Relaxed structures: Pd(111) on HfO2(−111) (baddeleyite structure)

The metal film is strained to fit the substrate, and the learned potential PET-MAD placed it. DFT then relaxed the substrate's upper half and the film's two nearest planes, with the rest of the film rigid.

The substrate's slab alone (24 Hf and 48 O atoms), relaxed in r2SCAN+rVV10:
72
Lattice="3.222 6.5133 0 -10.1822 6.5133 0 0 0 28.1486" pbc="T T F"
O -8.479 8.103 5.5
O -1.777 8.103 5.5
O -2.051 2.442 5.941
O -5.531 8.955 5.941
O -3.516 5.781 6.031
O -6.996 12.294 6.031
Hf -0.054 1.502 6.378
O 0.093 3.618 6.38
Hf -3.534 8.015 6.378
O -3.387 10.131 6.38
Hf -1.897 4.388 6.647
Hf -5.377 10.902 6.647
O -7.236 5.974 6.684
O -0.534 5.974 6.684
Hf -5.298 5.097 6.925
Hf 1.404 5.097 6.925
Hf -7.126 8.026 6.936
Hf -0.423 8.026 6.936
O -3.848 3.661 7.434
O -7.328 10.174 7.434
O -5.13 7.061 7.64
O 1.572 7.061 7.64
O -9.065 7.959 7.983
O -2.363 7.959 7.983
O -1.662 4.091 8.615
O -5.142 10.605 8.615
O -5.583 4.788 8.985
O 1.119 4.788 8.985
O -6.85 8.24 9.221
O -0.148 8.24 9.221
Hf -3.614 3.913 9.527
Hf -7.094 10.426 9.527
O -3.41 5.942 9.63
O -6.89 12.456 9.63
Hf -5.354 6.828 9.787
Hf 1.348 6.828 9.787
Hf -8.824 7.497 9.957
Hf -2.122 7.497 9.957
O -0.588 1.893 10.105
O -4.068 8.407 10.105
Hf -0.399 3.931 10.23
Hf -3.879 10.444 10.23
O -7.306 6.084 10.524
O -0.604 6.084 10.524
O -8.597 9.545 10.762
O -1.895 9.545 10.762
O -2.34 3.739 11.138
O -5.82 10.252 11.138
O -5.107 6.378 11.766
O 1.595 6.378 11.766
O -9.039 7.266 12.1
O -2.337 7.266 12.1
O -0.149 4.163 12.325
O -3.629 10.677 12.325
Hf 1.307 2.723 12.814
Hf -7.043 6.307 12.821
Hf -0.341 6.307 12.821
Hf -2.173 9.236 12.814
Hf -2.098 3.433 13.105
O -6.939 8.36 13.067
O -0.237 8.36 13.067
Hf -5.578 9.947 13.105
O -4.087 4.202 13.366
Hf -3.934 6.32 13.368
Hf 2.768 6.32 13.368
O -7.567 10.716 13.366
O -0.474 2.035 13.71
O -3.954 8.548 13.71
O -1.943 5.381 13.814
O -5.423 11.894 13.814
O -5.691 6.234 14.253
O 1.012 6.234 14.253

The strained film alone (52 Pd atoms), relaxed in r2SCAN+rVV10:
52
Lattice="3.222 6.5133 0 -10.1822 6.5133 0 0 0 28.1486" pbc="T T F"
Pd -0.935 1.511 16.531
Pd 1.088 3.515 16.531
Pd -1.758 4.016 16.531
Pd -4.603 4.517 16.531
Pd -7.448 5.018 16.531
Pd 0.265 6.02 16.531
Pd -2.581 6.521 16.531
Pd -5.426 7.022 16.531
Pd -8.271 7.523 16.531
Pd -0.558 8.525 16.531
Pd -3.403 9.026 16.531
Pd -6.249 9.527 16.531
Pd -7.072 12.032 16.531
Pd 0.507 1.938 18.747
Pd -2.338 2.439 18.747
Pd -0.316 4.443 18.747
Pd -3.161 4.944 18.747
Pd -6.007 5.445 18.747
Pd -8.852 5.946 18.747
Pd 1.707 6.447 18.747
Pd -1.139 6.948 18.747
Pd -3.984 7.449 18.747
Pd -6.83 7.95 18.747
Pd -1.962 9.453 18.747
Pd -4.807 9.954 18.747
Pd -7.653 10.455 18.747
Pd -0.036 0.374 20.937
Pd -0.859 2.88 20.937
Pd -3.705 3.381 20.937
Pd 1.163 4.884 20.937
Pd -1.682 5.385 20.937
Pd -4.528 5.886 20.937
Pd -7.373 6.387 20.937
Pd 0.34 7.389 20.937
Pd -2.505 7.89 20.937
Pd -5.351 8.391 20.937
Pd -8.196 8.892 20.937
Pd -3.328 10.395 20.937
Pd -6.173 10.896 20.937
Pd -1.259 1.377 23.183
Pd 0.763 3.381 23.183
Pd -2.082 3.882 23.183
Pd -4.928 4.383 23.183
Pd -0.06 5.886 23.183
Pd -2.905 6.387 23.183
Pd -5.75 6.888 23.183
Pd -8.596 7.389 23.183
Pd -0.883 8.391 23.183
Pd -3.728 8.892 23.183
Pd -6.573 9.393 23.183
Pd -4.551 11.397 23.183
Pd -7.396 11.898 23.183
